Relaxed point defects in Sn3GeTe4 (R3m)

Each is one defect in a periodic cell, named by the atoms that it adds and removes. Nearby atoms may have rearranged, and its site needn't be the most stable one. Unless it was free, the lattice is the bulk crystal's, which may come from another functional.

One Te vacancy (Ge6Sn18Te23), relaxed in r2SCAN+rVV10:
47
Lattice="0 -10.1835 -3.7037 0 0 11.111 -13.2288 -2.5459 -3.7037" pbc="T T T"
Te -11.017 -8.769 -5.057
Sn -11.179 -11.472 -3.885
Sn -6.702 -11.424 -3.819
Ge -13.209 -7.521 -3.781
Sn -8.787 -7.465 -3.595
Te -9.094 -10.476 -2.033
Te -4.58 -10.412 -1.919
Te -8.903 -2.851 -1.909
Te -4.496 -2.71 -1.873
Te -10.865 -6.233 -1.456
Te -6.603 -6.274 -1.401
Te -2.035 -6.26 -1.371
Ge -13.183 -12.665 -0.137
Sn -6.615 -8.958 -0.149
Sn -2.262 -8.873 -0.071
Sn -11.106 -8.824 -0.109
Ge -8.787 -4.996 -0.133
Sn -4.401 -4.914 0.056
Sn -1.435 -0.922 0.32
Te -4.457 -7.913 1.718
Te -0.118 -7.98 1.804
Te -8.98 -7.88 1.827
Te -2.263 -3.589 2.135
Te -10.797 -11.376 2.239
Te -6.64 -11.314 2.31
Te -10.995 -3.768 2.289
Te -6.447 -3.717 2.261
Sn -2.249 -6.164 3.541
Ge -4.39 -2.372 3.515
Ge -8.789 -10.039 3.568
Sn -6.688 -6.305 3.637
Sn -11.033 -6.399 3.671
Sn -8.784 -2.402 3.742
Sn -4.403 -10.037 3.815
Sn -13.198 -10.515 3.943
Sn -0.025 -2.643 3.967
Te -4.46 -5.423 5.481
Te -8.951 -5.275 5.51
Te -0.121 -5.261 5.532
Te -2.208 -8.908 5.943
Te -6.448 -8.793 5.977
Te -2.053 -1.203 6.047
Ge -4.346 -7.571 7.261
Sn -11.138 -3.728 7.314
Sn -2.31 -3.805 7.402
Sn -6.601 -3.74 7.391
Te -0.162 -2.791 9.298

One Te vacancy (Ge6Sn18Te23, charge +1, atomic moments summing to 0.6 μB), relaxed in r2SCAN+rVV10:
47
Lattice="0 -10.1835 -3.7037 0 0 11.111 -13.2288 -2.5459 -3.7037" pbc="T T T"
Te -11.031 -8.756 -5.072
Sn -11.244 -11.473 -3.937
Sn -6.706 -11.426 -3.837
Ge -13.19 -7.5 -3.783
Sn -8.78 -7.487 -3.559
Te -9.171 -10.509 -2.089
Te -4.537 -10.456 -1.948
Te -8.907 -2.875 -1.911
Te -4.498 -2.688 -1.848
Te -6.576 -6.273 -1.431
Te -10.865 -6.25 -1.427
Te -2.014 -6.248 -1.367
Sn -6.615 -8.965 -0.21
Ge -13.169 -12.656 -0.121
Sn -2.262 -8.87 -0.073
Sn -11.103 -8.849 -0.103
Ge -8.768 -5.013 -0.13
Sn -4.384 -4.916 0.069
Sn -1.423 -0.907 0.311
Te -4.509 -7.946 1.657
Te -0.131 -7.979 1.807
Te -8.974 -7.888 1.815
Te -2.296 -3.628 2.211
Te -10.784 -11.353 2.275
Te -6.622 -11.31 2.324
Te -10.988 -3.756 2.298
Te -6.461 -3.717 2.266
Ge -4.413 -2.376 3.546
Ge -8.762 -10.021 3.586
Sn -6.676 -6.301 3.626
Sn -2.248 -6.214 3.579
Sn -11.032 -6.389 3.668
Sn -8.794 -2.371 3.729
Sn -4.397 -10.026 3.802
Sn -0.022 -2.606 3.947
Sn -13.201 -10.463 3.962
Te -4.47 -5.425 5.484
Te -8.959 -5.258 5.549
Te -0.13 -5.239 5.53
Te -2.217 -8.901 5.953
Te -6.453 -8.786 5.988
Te -2.035 -1.199 6.056
Ge -4.352 -7.566 7.277
Sn -11.041 -3.767 7.273
Sn -2.327 -3.806 7.398
Sn -6.598 -3.739 7.39
Te -0.178 -2.786 9.287

One Te vacancy (Ge6Sn18Te23, charge +2), relaxed in r2SCAN+rVV10:
47
Lattice="0 -10.1835 -3.7037 0 0 11.111 -13.2288 -2.5459 -3.7037" pbc="T T T"
Te -10.933 -8.742 -5.07
Sn -11.121 -11.408 -3.794
Sn -6.71 -11.432 -3.789
Ge -13.054 -7.423 -3.845
Sn -8.677 -7.416 -3.644
Te -8.999 -10.44 -1.981
Te -8.922 -2.763 -1.929
Te -4.586 -10.533 -1.804
Te -10.592 -6.197 -1.3
Te -1.9 -6.189 -1.318
Te -6.23 -6.016 -1.165
Sn -11.073 -8.881 -0.134
Sn -2.304 -8.865 -0.095
Sn -6.705 -8.75 -0.139
Ge -8.599 -4.799 -0.067
Sn -2.299 -1.412 0.088
Sn -12.961 -4.981 0.17
Sn -4.042 -4.649 0.225
Te -4.623 -7.905 1.717
Te -8.977 -7.998 1.794
Te -0.162 -7.996 1.798
Te -0.125 -0.322 1.825
Te -6.589 -11.441 2.108
Te -10.948 -11.403 2.23
Te -11.069 -3.763 2.158
Te -6.498 -3.707 2.37
Ge -8.858 -10.161 3.471
Ge -0.022 -10.158 3.512
Sn -6.708 -6.374 3.619
Sn -11.101 -6.348 3.629
Sn -4.361 -10.099 3.686
Sn -8.807 -2.384 3.735
Sn -13.179 -10.026 3.785
Sn -2.275 -6.565 3.782
Ge -4.713 -2.306 3.831
Te -0.176 -5.371 5.442
Te -8.979 -5.313 5.415
Te -4.529 -5.408 5.507
Te -2.068 -1.241 5.885
Te -2.183 -8.923 5.973
Te -6.385 -8.826 5.977
Ge -4.376 -7.526 7.275
Sn -11.117 -3.832 7.336
Sn -2.298 -3.807 7.34
Sn -6.712 -3.863 7.378
Te -4.564 -2.717 9.145
Te -0.09 -2.781 9.165

Sn in place of one Ge atom (Ge5Sn19Te24, charge -2), loosely relaxed in r2SCAN+rVV10:
48
Lattice="0 -10.1835 -3.7037 0 0 11.111 -13.2288 -2.5459 -3.7037" pbc="T T T"
Te -10.891 -8.427 -5.104
Sn -11.217 -11.204 -3.979
Sn -6.83 -11.404 -3.886
Ge -12.635 -6.799 -3.77
Sn -11.165 -4.35 -3.847
Sn -8.856 -7.265 -3.426
Te -9.075 -10.273 -2.195
Te -4.631 -10.605 -2.037
Te -9.109 -3.178 -1.973
Te -1.852 -6.019 -1.372
Te -6.415 -6.233 -1.29
Te -10.73 -6.481 -0.939
Sn -2.32 -8.738 -0.305
Sn -6.711 -8.936 -0.126
Sn -2.334 -1.411 -0.081
Sn -13.109 -12.419 -0.016
Ge -8.657 -4.999 0.048
Sn -4.186 -4.882 0.084
Sn -11.06 -9.262 0.226
Sn -13.149 -4.951 0.273
Te -0.205 -7.787 1.525
Te -4.554 -7.973 1.6
Te -0.162 -0.568 1.663
Te -8.887 -8.066 1.857
Te -10.793 -3.441 2.155
Te -6.343 -3.68 2.381
Te -6.494 -11.309 2.482
Te -2.086 -3.757 2.535
Te -10.64 -11.444 2.581
Sn -11.113 -6.153 3.348
Sn -6.712 -6.387 3.579
Sn -2.32 -6.471 3.666
Ge -4.317 -2.401 3.651
Ge -8.641 -10.054 3.775
Sn -4.284 -9.926 3.858
Sn -8.719 -2.283 3.882
Sn -13.089 -10.089 3.986
Te -8.998 -5.193 5.144
Te -0.205 -5.585 5.481
Te -4.565 -5.476 5.451
Te -2.08 -1.061 5.971
Te -6.376 -8.668 6.176
Te -2.081 -8.849 6.257
Sn -2.392 -3.852 7.249
Sn -6.809 -3.861 7.339
Ge -4.301 -7.448 7.449
Te -0.17 -2.702 8.853
Te -4.646 -2.865 9.042

One interstitial Ge atom (Ge7Sn18Te24, charge +2), relaxed in r2SCAN+rVV10:
49
Lattice="0 -10.1835 -3.7037 0 0 11.111 -13.2288 -2.5459 -3.7037" pbc="T T T"
Te -10.946 -8.827 -5.023
Sn -11.116 -11.544 -3.863
Ge -4.569 -7.521 -3.665
Sn -11.146 -4.011 -3.672
Ge -13.187 -7.94 -3.549
Sn -8.823 -7.497 -3.495
Te -8.986 -10.629 -2.046
Te -8.953 -2.851 -1.991
Te -4.626 -10.623 -1.945
Te -1.93 -6.113 -1.628
Te -6.432 -6.14 -1.519
Te -10.771 -6.055 -1.248
Sn -2.446 -8.802 -0.31
Ge -11.779 -11.72 -0.175
Sn -11.201 -8.781 -0.179
Sn -6.798 -8.828 -0.217
Ge -8.596 -4.838 -0.116
Sn -4.21 -4.829 -0.078
Sn -6.76 -1.37 -0.1
Sn -2.409 -1.485 0.062
Sn -13.1 -4.782 0.273
Te -4.678 -7.789 1.502
Te -0.292 -7.845 1.481
Te -9.038 -7.97 1.653
Te -0.268 -0.359 1.735
Te -6.443 -11.13 2.321
Te -6.203 -3.812 2.389
Te -10.602 -3.742 2.391
Te -10.66 -11.496 2.491
Te -2.045 -3.663 2.6
Ge -8.651 -9.956 3.565
Sn -11.161 -6.4 3.633
Sn -6.752 -6.446 3.648
Sn -2.346 -6.441 3.625
Ge -4.299 -2.408 3.715
Sn -13.047 -10.13 3.829
Sn -4.394 -9.698 3.783
Sn -8.406 -2.443 3.838
Te -9.055 -5.473 5.435
Te -0.214 -5.543 5.399
Te -4.638 -5.568 5.522
Te -2.105 -0.816 6.068
Te -2.119 -8.977 6.16
Te -6.527 -8.831 6.167
Sn -6.727 -3.698 7.199
Sn -2.39 -3.708 7.166
Ge -0.56 -0.266 8.113
Te -4.605 -2.723 8.933
Te -0.243 -2.78 9.048

One interstitial Ge atom (Ge7Sn18Te24), loosely relaxed in r2SCAN+rVV10:
49
Lattice="0 -10.1835 -3.7037 0 0 11.111 -13.2288 -2.5459 -3.7037" pbc="T T T"
Ge -12.803 -6.937 -3.94
Sn -11.235 -11.543 -3.736
Ge -4.317 -7.583 -3.647
Sn -11.224 -4.096 -3.564
Sn -8.655 -7.416 -3.511
Te -4.754 -10.111 -2.627
Te -8.964 -10.144 -2.467
Te -4.587 -3.398 -1.738
Te -9.041 -3.534 -1.602
Te -10.752 -6.768 -1.11
Te -1.574 -5.999 -1.084
Te -6.509 -6.752 -0.889
Sn -6.867 -1.375 -0.622
Sn -2.713 -8.909 -0.39
Sn -2.338 -0.991 -0.436
Sn -11.256 -9.43 -0.016
Sn -6.829 -9.555 0.111
Ge -8.73 -5.531 0.316
Sn -12.911 -5.31 0.474
Sn -4.486 -5.126 0.573
Te -0.476 -8.046 1.488
Te -6.581 -3.277 1.62
Te -0.349 -0.146 1.552
Te -4.713 -8.563 1.894
Te -9.059 -8.516 1.928
Te -1.81 -3.247 2.2
Te -10.896 -3.124 2.309
Te -10.713 -11.628 2.799
Sn -2.497 -6.01 3.228
Ge -0.093 -9.963 3.464
Sn -11.039 -6.375 3.527
Sn -6.732 -6.273 3.463
Ge -3.241 -1.424 3.652
Ge -5.652 -2.324 4.035
Ge -8.831 -10.176 4.127
Sn -4.325 -10.294 4.17
Sn -13.207 -10.1 4.166
Sn -8.808 -2.179 4.201
Te -8.961 -4.96 5.033
Te -4.7 -4.714 4.96
Te -0.308 -5.45 5.155
Te -6.349 -8.165 5.697
Te -10.781 -8.289 5.797
Te -2.074 -8.354 5.926
Te -2.102 -1.521 6.15
Te -6.681 -1.531 6.877
Sn -2.271 -4.285 7.597
Sn -6.751 -4.446 7.678
Te -0.091 -2.614 8.872

One interstitial Ge atom (Ge7Sn18Te24, charge +1, atomic moments summing to 0.6 μB), relaxed in r2SCAN+rVV10:
49
Lattice="0 -10.1835 -3.7037 0 0 11.111 -13.2288 -2.5459 -3.7037" pbc="T T T"
Te -10.883 -8.993 -5.047
Sn -11.145 -11.658 -3.797
Ge -13.195 -8.019 -3.707
Sn -8.801 -7.555 -3.528
Te -4.642 -10.53 -2.056
Te -9.019 -2.869 -2.076
Te -9.026 -10.643 -2.003
Te -2.111 -6.481 -1.5
Te -6.573 -6.162 -1.423
Te -10.869 -6.079 -1.413
Sn -6.772 -8.865 -0.19
Sn -11.128 -8.808 -0.195
Ge -8.739 -4.87 -0.163
Sn -2.395 -1.17 -0.191
Sn -2.424 -9.077 -0.137
Sn -6.782 -1.319 -0.147
Ge -12.074 -11.705 -0.024
Sn -4.295 -4.932 0.019
Sn -13.098 -4.696 0.06
Te -0.208 -0.223 1.52
Te -0.272 -7.998 1.56
Te -8.975 -7.881 1.602
Te -4.633 -7.924 1.591
Te -6.353 -11.234 2.317
Te -6.242 -3.693 2.333
Te -2.005 -3.591 2.326
Te -10.538 -11.245 2.481
Te -10.814 -3.681 2.617
Ge -8.467 -9.844 3.544
Sn -2.316 -6.297 3.524
Sn -6.719 -6.36 3.559
Ge -4.235 -2.328 3.578
Sn -11.165 -6.481 3.694
Sn -13.11 -9.951 3.802
Sn -4.294 -9.85 3.859
Sn -8.502 -2.397 3.89
Te -0.174 -5.389 5.292
Te -9.016 -5.517 5.44
Te -4.631 -5.393 5.398
Te -6.479 -8.77 6.088
Te -2.282 -8.563 6.154
Te -1.849 -1 6.455
Sn -11.145 -3.818 7.176
Sn -6.722 -3.752 7.231
Sn -2.309 -3.839 7.294
Ge -4.557 -7.328 7.369
Ge -0.512 -0.368 8.684
Te -4.598 -2.855 9.025
Te -0.154 -3.293 9.26

Ge in place of one Sn atom (Ge7Sn17Te24, charge -2), loosely relaxed in r2SCAN+rVV10:
48
Lattice="0 -10.1835 -3.7037 0 0 11.111 -13.2288 -2.5459 -3.7037" pbc="T T T"
Te -10.855 -8.79 -5.013
Sn -6.634 -11.28 -3.97
Sn -11.084 -11.496 -3.859
Ge -13.138 -7.568 -3.784
Sn -8.627 -7.463 -3.636
Te -8.913 -10.544 -2.119
Te -9.032 -2.99 -2.06
Te -4.565 -10.482 -2.022
Te -10.83 -6.251 -1.37
Te -6.581 -6.328 -1.207
Te -2.017 -6.564 -0.92
Sn -11.065 -8.946 -0.162
Sn -2.368 -1.061 -0.161
Ge -8.785 -4.981 -0.1
Ge -13.14 -12.55 0.03
Sn -6.727 -9.026 -0.03
Sn -13.219 -4.849 0.092
Sn -4.396 -4.957 0.2
Sn -2.292 -9.286 0.314
Te -0.237 -0.18 1.637
Te -8.959 -8.06 1.747
Te -4.664 -8.103 1.832
Te -0.058 -8.018 1.819
Te -6.559 -3.685 2.222
Te -2.152 -3.564 2.215
Te -10.803 -11.228 2.478
Te -11.005 -3.649 2.457
Sn -2.358 -6.27 3.435
Sn -11.226 -6.4 3.56
Sn -6.794 -6.429 3.621
Ge -4.45 -2.559 3.587
Ge -8.691 -10.076 3.716
Sn -8.748 -2.349 3.849
Sn -4.324 -10.118 4.003
Te -0.178 -5.287 5.113
Te -4.579 -5.233 5.198
Te -9.121 -5.418 5.335
Te -6.221 -8.533 6.147
Te -2.106 -8.465 6.174
Te -6.47 -1.263 6.194
Te -1.895 -1.215 6.255
Ge -2.321 -4.322 7.066
Sn -11.23 -3.755 7.237
Sn -6.66 -4.005 7.267
Sn -0.047 -7.003 7.52
Ge -3.393 -6.596 7.736
Te -0.414 -3.3 8.943
Te -4.392 -3.237 8.902

Ge in place of one Sn atom (Ge7Sn17Te24, charge -1, atomic moments summing to 0.5 μB), relaxed in r2SCAN+rVV10:
48
Lattice="0 -10.1835 -3.7037 0 0 11.111 -13.2288 -2.5459 -3.7037" pbc="T T T"
Te -10.845 -8.784 -4.97
Sn -6.698 -11.268 -3.978
Sn -11.121 -11.51 -3.831
Ge -13.132 -7.557 -3.723
Sn -8.629 -7.423 -3.583
Te -8.962 -10.557 -2.104
Te -4.581 -10.475 -2.077
Te -9.043 -3 -2.051
Te -10.82 -6.235 -1.323
Te -6.55 -6.298 -1.212
Te -1.923 -6.477 -1.083
Sn -2.362 -1.092 -0.219
Sn -11.144 -8.925 -0.092
Ge -8.771 -4.961 -0.065
Sn -6.733 -9.002 -0.035
Sn -13.193 -4.849 0.094
Sn -2.281 -9.191 0.171
Sn -4.303 -5.005 0.182
Te -0.233 -0.231 1.574
Te -8.979 -8.031 1.741
Te -4.628 -8.077 1.778
Te -0.108 -8.128 1.845
Te -6.452 -3.673 2.238
Te -2.099 -3.578 2.215
Te -10.967 -3.707 2.437
Te -6.49 -11.379 2.502
Te -10.766 -11.271 2.452
Sn -2.293 -6.273 3.485
Ge -4.359 -2.415 3.503
Sn -11.208 -6.426 3.601
Sn -6.754 -6.397 3.623
Ge -8.699 -10.021 3.724
Ge -13.171 -2.538 3.727
Sn -8.703 -2.367 3.806
Sn -4.286 -10.086 3.943
Sn -13.1 -9.805 3.854
Te -4.551 -5.201 5.2
Te -9.075 -5.428 5.349
Te -0.199 -5.295 5.253
Te -2.083 -8.473 6.133
Te -6.163 -8.492 6.197
Te -1.977 -1.357 6.205
Sn -11.213 -3.816 7.235
Sn -6.718 -3.937 7.28
Ge -3.904 -6.806 7.382
Ge -2.421 -4.136 7.357
Te -0.37 -3.196 9.043
Te -4.494 -3.127 9.003

Ge in place of one Sn atom (Ge13Sn35Te48), relaxed in r2SCAN+rVV10:
96
Lattice="-8.8192 10.1835 -7.4074 4.4096 12.7294 7.4074 8.8192 10.1835 -7.4074" pbc="T T T"
Te 0.002 20.381 -12.776
Sn -0.001 17.803 -11.133
Sn 2.209 21.62 -11.129
Te 0.015 15.292 -9.061
Te 4.415 22.912 -9.061
Te -4.42 15.214 -9.018
Te 4.507 15.273 -8.972
Te 2.136 19.142 -9.035
Te -2.119 19.166 -9.027
Te 0.007 22.848 -9.022
Te 2.279 26.79 -9.025
Ge -4.427 12.723 -7.632
Ge 4.448 12.753 -7.618
Ge -0.002 20.364 -7.633
Ge 4.397 28.007 -7.643
Ge 6.635 16.514 -7.523
Sn 0 12.712 -7.427
Sn -2.204 16.539 -7.428
Sn 2.226 16.529 -7.416
Sn 4.411 20.326 -7.414
Sn 2.204 24.161 -7.417
Te 0.004 10.189 -5.362
Te 6.687 14.101 -5.374
Te 8.78 17.737 -5.375
Te -4.409 17.817 -5.372
Te 4.443 17.808 -5.404
Te -4.411 10.119 -5.329
Te 4.414 10.129 -5.329
Te -2.122 14.037 -5.301
Te 2.131 14.047 -5.333
Te -6.688 14.052 -5.336
Te 0.012 17.727 -5.325
Te -2.277 21.689 -5.338
Te 2.303 21.707 -5.313
Te 6.543 21.695 -5.334
Te 4.428 25.405 -5.294
Te -0.002 25.482 -5.348
Te 2.135 29.33 -5.34
Te 6.701 29.343 -5.325
Ge 8.792 15.279 -3.963
Ge -4.402 7.636 -3.939
Ge 4.409 7.643 -3.938
Ge -0.001 15.254 -3.918
Ge 4.42 22.909 -3.916
Sn 6.614 11.48 -3.752
Sn -0.007 7.618 -3.722
Sn -2.211 11.413 -3.711
Sn 2.201 11.432 -3.717
Sn -4.414 15.247 -3.713
Sn 4.416 15.257 -3.739
Sn -2.204 19.067 -3.721
Sn 2.236 19.051 -3.744
Sn 6.615 19.068 -3.732
Sn 0.001 22.891 -3.721
Sn 8.819 22.893 -3.722
Sn 2.206 26.722 -3.701
Sn 6.629 26.721 -3.708
Te 4.414 12.736 -1.667
Te 0.01 20.369 -1.675
Te 8.825 20.375 -1.666
Te -0.068 5.143 -1.607
Te -2.134 8.86 -1.567
Te 2.136 8.95 -1.63
Te -0.008 12.621 -1.605
Te -2.283 16.595 -1.631
Te 2.294 16.604 -1.622
Te 6.549 16.596 -1.638
Te -4.423 20.298 -1.636
Te 4.414 20.297 -1.626
Te -2.134 24.249 -1.624
Te 2.127 24.239 -1.628
Te 10.962 24.236 -1.629
Te 6.723 24.269 -1.599
Ge -0.01 10.121 -0.211
Ge 4.41 17.815 -0.232
Sn -0.01 2.533 -0.01
Sn 2.191 6.345 -0.006
Sn 4.408 10.165 -0.015
Sn -2.208 13.978 -0.009
Sn 2.201 13.97 -0.017
Sn 6.611 13.987 -0.006
Sn -0.004 17.8 -0.027
Sn 8.811 17.806 -0.016
Sn -2.213 21.608 -0.03
Sn 2.201 21.618 -0.014
Sn 6.616 21.625 -0.014
Sn 11.023 21.615 -0.015
Te 0.01 15.284 2.039
Te 2.284 11.511 2.079
Te 4.405 15.207 2.089
Te 2.138 19.141 2.061
Te 6.697 19.162 2.087
Ge 4.404 12.719 3.473
Sn 2.162 8.866 3.655
Sn 2.204 16.533 3.696
Sn 6.599 16.535 3.693

Te in place of one Ge atom (Ge5Sn18Te25, charge +2), relaxed in r2SCAN+rVV10:
48
Lattice="0 -10.1835 -3.7037 0 0 11.111 -13.2288 -2.5459 -3.7037" pbc="T T T"
Te -10.946 -8.632 -4.922
Sn -11.107 -11.392 -3.834
Ge -13.013 -7.179 -3.782
Sn -8.709 -7.344 -3.509
Te -8.959 -10.468 -2.023
Te -4.52 -10.554 -1.948
Te -8.947 -2.886 -1.914
Te -6.383 -6.244 -1.319
Te -10.815 -6.218 -1.247
Te -1.791 -6.08 -1.177
Sn -2.338 -8.867 -0.214
Sn -11.099 -8.912 -0.088
Sn -6.675 -8.904 -0.133
Sn -6.72 -1.295 -0.084
Sn -2.273 -1.3 -0.116
Ge -8.723 -4.932 -0.042
Sn -13.128 -4.883 0.161
Sn -4.267 -4.865 0.182
Te -0.201 -7.937 1.639
Te -4.556 -7.96 1.697
Te -0.123 -0.325 1.725
Te -8.96 -8.035 1.759
Te -10.567 -3.85 2.012
Te -10.903 -11.402 2.287
Te -6.686 -11.318 2.425
Te -6.312 -3.686 2.44
Te -2.101 -3.689 2.435
Te -0.142 -10.157 3.451
Sn -11.022 -6.364 3.517
Ge -8.872 -10.096 3.621
Sn -6.69 -6.373 3.622
Ge -4.235 -2.386 3.63
Sn -2.317 -6.375 3.665
Sn -13.156 -10.042 3.81
Sn -8.703 -2.375 3.778
Sn -4.494 -9.979 3.874
Te -8.933 -5.356 5.395
Te -0.135 -5.424 5.422
Te -4.53 -5.469 5.503
Te -2.314 -1.23 5.91
Te -6.464 -8.771 6.13
Te -2.239 -8.772 6.118
Sn -11.106 -3.827 7.311
Ge -4.389 -7.508 7.409
Sn -2.299 -3.934 7.387
Sn -6.712 -3.826 7.36
Te -0.087 -2.685 9.015
Te -4.531 -2.842 9.119

Te in place of one Ge atom (Ge5Sn18Te25), loosely relaxed in r2SCAN+rVV10:
48
Lattice="0 -10.1835 -3.7037 0 0 11.111 -13.2288 -2.5459 -3.7037" pbc="T T T"
Te -11.082 -8.791 -5.062
Sn -11.257 -11.413 -3.72
Sn -11.137 -3.884 -3.747
Sn -8.85 -7.527 -3.583
Te -9.006 -10.514 -1.997
Te -4.544 -10.497 -1.999
Te -9.027 -2.902 -1.917
Te -2.288 -6.317 -1.722
Te -6.585 -6.167 -1.386
Te -10.867 -6.267 -1.315
Sn -2.374 -8.863 -0.161
Sn -11.196 -9.002 -0.125
Sn -6.729 -8.855 -0.143
Ge -0.233 -5.245 -0.146
Ge -8.803 -4.951 -0.091
Sn -2.259 -1.355 -0.114
Sn -6.732 -1.337 -0.099
Sn -4.321 -4.877 -0.005
Te -12.646 -12.608 0.237
Sn -13.099 -4.826 0.202
Te -0.285 -7.598 1.542
Te -8.983 -8.012 1.735
Te -4.62 -7.862 1.653
Te -0.185 -0.304 1.727
Te -6.439 -11.269 2.36
Te -10.576 -3.787 2.358
Te -10.719 -11.387 2.482
Te -6.224 -3.625 2.535
Te -2.059 -3.622 2.505
Ge -8.59 -10 3.617
Sn -6.679 -6.333 3.641
Sn -2.298 -6.343 3.614
Sn -11.115 -6.46 3.66
Ge -4.205 -2.231 3.692
Sn -13.168 -10.056 3.825
Sn -4.248 -9.876 3.818
Sn -8.548 -2.289 3.908
Te -9.01 -5.435 5.449
Te -0.165 -5.435 5.422
Te -4.571 -5.51 5.535
Te -6.555 -8.888 5.955
Te -2.137 -8.852 6.031
Te -1.707 -0.812 6.184
Sn -2.215 -3.59 7.219
Ge -4.388 -7.64 7.276
Sn -6.714 -3.799 7.297
Te -4.582 -2.769 9.043
Te -0.169 -2.964 9.162

Te in place of one Ge atom (Ge5Sn18Te25, charge -2), loosely relaxed in r2SCAN+rVV10:
48
Lattice="0 -10.1835 -3.7037 0 0 11.111 -13.2288 -2.5459 -3.7037" pbc="T T T"
Te -11.144 -8.721 -5.109
Sn -6.636 -11.452 -3.865
Sn -11.191 -11.355 -3.794
Sn -8.861 -7.464 -3.587
Sn -11.083 -4.011 -3.487
Te -8.939 -10.427 -2.062
Te -4.509 -10.487 -1.931
Te -8.876 -2.878 -1.78
Te -6.465 -6.429 -1.664
Te -2.292 -6.273 -1.561
Te -10.832 -6.353 -1.504
Sn -11.237 -9.15 -0.232
Sn -6.739 -8.908 -0.163
Ge -8.746 -5.099 -0.12
Ge -0.204 -5.144 -0.054
Sn -2.224 -1.259 -0.105
Sn -2.397 -8.958 -0.049
Sn -4.456 -4.952 0.045
Te -11.939 -11.98 0.643
Te -0.228 -7.641 1.589
Te -4.626 -7.862 1.732
Te -8.962 -8.053 1.786
Te -10.581 -4.063 1.777
Te -0.169 -0.294 1.86
Te -6.396 -11.39 2.233
Te -2.234 -3.792 2.245
Te -6.475 -3.699 2.274
Te -10.772 -11.303 3.104
Ge -4.389 -2.483 3.518
Ge -8.36 -10.012 3.62
Sn -11.067 -6.35 3.603
Sn -2.287 -6.386 3.622
Sn -6.701 -6.277 3.629
Sn -9.064 -2.418 3.647
Sn -4.196 -10.033 3.717
Sn -0.068 -2.415 3.906
Te -0.073 -5.4 5.439
Te -4.524 -5.386 5.509
Te -8.974 -5.28 5.495
Te -6.448 -8.899 5.811
Te -2.172 -8.801 6.065
Te -1.656 -0.945 6.093
Ge -4.433 -7.582 7.24
Sn -6.661 -3.805 7.328
Sn -2.188 -3.596 7.253
Sn -0.14 -7.327 7.67
Te -4.491 -2.765 9.128
Te -0.085 -2.794 9.228

Te in place of one Ge atom (Ge5Sn18Te25, charge -1, atomic moments summing to 0.6 μB), relaxed in r2SCAN+rVV10:
48
Lattice="0 -10.1835 -3.7037 0 0 11.111 -13.2288 -2.5459 -3.7037" pbc="T T T"
Te -11.063 -8.794 -5.019
Sn -11.274 -11.425 -3.685
Sn -8.835 -7.53 -3.546
Te -9.017 -10.532 -1.973
Te -4.535 -10.514 -1.96
Te -9.043 -2.902 -1.918
Te -2.251 -6.316 -1.687
Te -10.897 -6.309 -1.364
Te -6.593 -6.165 -1.417
Sn -2.366 -8.881 -0.156
Sn -11.217 -9.086 -0.102
Sn -6.728 -8.846 -0.147
Ge -0.214 -5.236 -0.115
Ge -8.843 -4.995 -0.129
Sn -6.733 -1.349 -0.084
Sn -2.247 -1.35 -0.117
Sn -4.325 -4.892 -0.019
Sn -13.119 -4.843 0.198
Te -4.618 -7.84 1.627
Te -0.279 -7.606 1.581
Te -8.983 -7.955 1.716
Te -0.182 -0.306 1.722
Te -6.459 -11.212 2.391
Te -10.562 -3.82 2.359
Te -10.586 -11.25 2.549
Te -6.238 -3.641 2.53
Te -2.074 -3.641 2.49
Sn -6.691 -6.342 3.63
Sn -2.317 -6.346 3.642
Ge -8.551 -9.855 3.697
Sn -11.116 -6.474 3.673
Ge -4.175 -2.26 3.736
Sn -13.141 -10.048 3.834
Sn -4.2 -9.89 3.755
Te -12.507 -2.436 3.919
Sn -8.538 -2.318 3.917
Te -0.18 -5.419 5.429
Te -9.006 -5.448 5.469
Te -4.584 -5.516 5.55
Te -2.034 -8.879 6
Te -1.898 -0.941 6.048
Te -6.469 -8.872 6.058
Sn -2.248 -3.614 7.211
Ge -4.3 -7.659 7.292
Sn -11.146 -3.808 7.262
Sn -6.736 -3.748 7.314
Te -4.597 -2.751 9.056
Te -0.157 -2.942 9.167

Te in place of one Ge atom (Ge5Sn18Te25, charge +1, atomic moments summing to 0.6 μB), relaxed in r2SCAN+rVV10:
48
Lattice="0 -10.1835 -3.7037 0 0 11.111 -13.2288 -2.5459 -3.7037" pbc="T T T"
Te -10.938 -8.61 -4.926
Ge -12.998 -7.073 -3.852
Sn -11.137 -11.368 -3.816
Ge -4.464 -7.487 -3.641
Sn -8.699 -7.367 -3.488
Te -8.994 -10.455 -2
Te -4.559 -2.827 -1.986
Te -4.534 -10.622 -1.925
Te -8.979 -2.889 -1.918
Te -6.362 -6.27 -1.363
Te -10.754 -6.247 -1.237
Te -1.761 -6.012 -1.234
Sn -2.369 -8.814 -0.309
Sn -11.099 -8.931 -0.091
Sn -6.686 -8.91 -0.123
Sn -6.733 -1.324 -0.086
Sn -2.278 -1.273 -0.1
Ge -8.701 -4.915 -0.017
Sn -4.257 -4.883 0.147
Sn -13.133 -4.93 0.179
Te -0.278 -7.867 1.553
Te -4.577 -7.946 1.684
Te -8.976 -8.07 1.764
Te -0.157 -0.359 1.758
Te -10.482 -3.854 1.996
Te -10.888 -11.45 2.273
Te -6.626 -11.305 2.44
Te -6.298 -3.758 2.422
Te -2.055 -3.783 2.397
Te -0.283 -10.079 3.359
Sn -11.016 -6.333 3.501
Ge -8.867 -10.15 3.625
Sn -6.701 -6.418 3.642
Ge -4.204 -2.494 3.593
Sn -2.318 -6.445 3.724
Sn -8.674 -2.398 3.774
Sn -13.107 -10.023 3.878
Sn -4.432 -9.972 3.858
Te -8.952 -5.364 5.413
Te -4.563 -5.476 5.527
Te -0.154 -5.435 5.473
Te -2.384 -1.266 5.753
Te -6.453 -8.824 6.112
Te -2.219 -8.701 6.311
Sn -11.12 -3.861 7.312
Sn -2.299 -3.914 7.357
Sn -6.727 -3.817 7.377
Te -0.091 -2.605 8.942
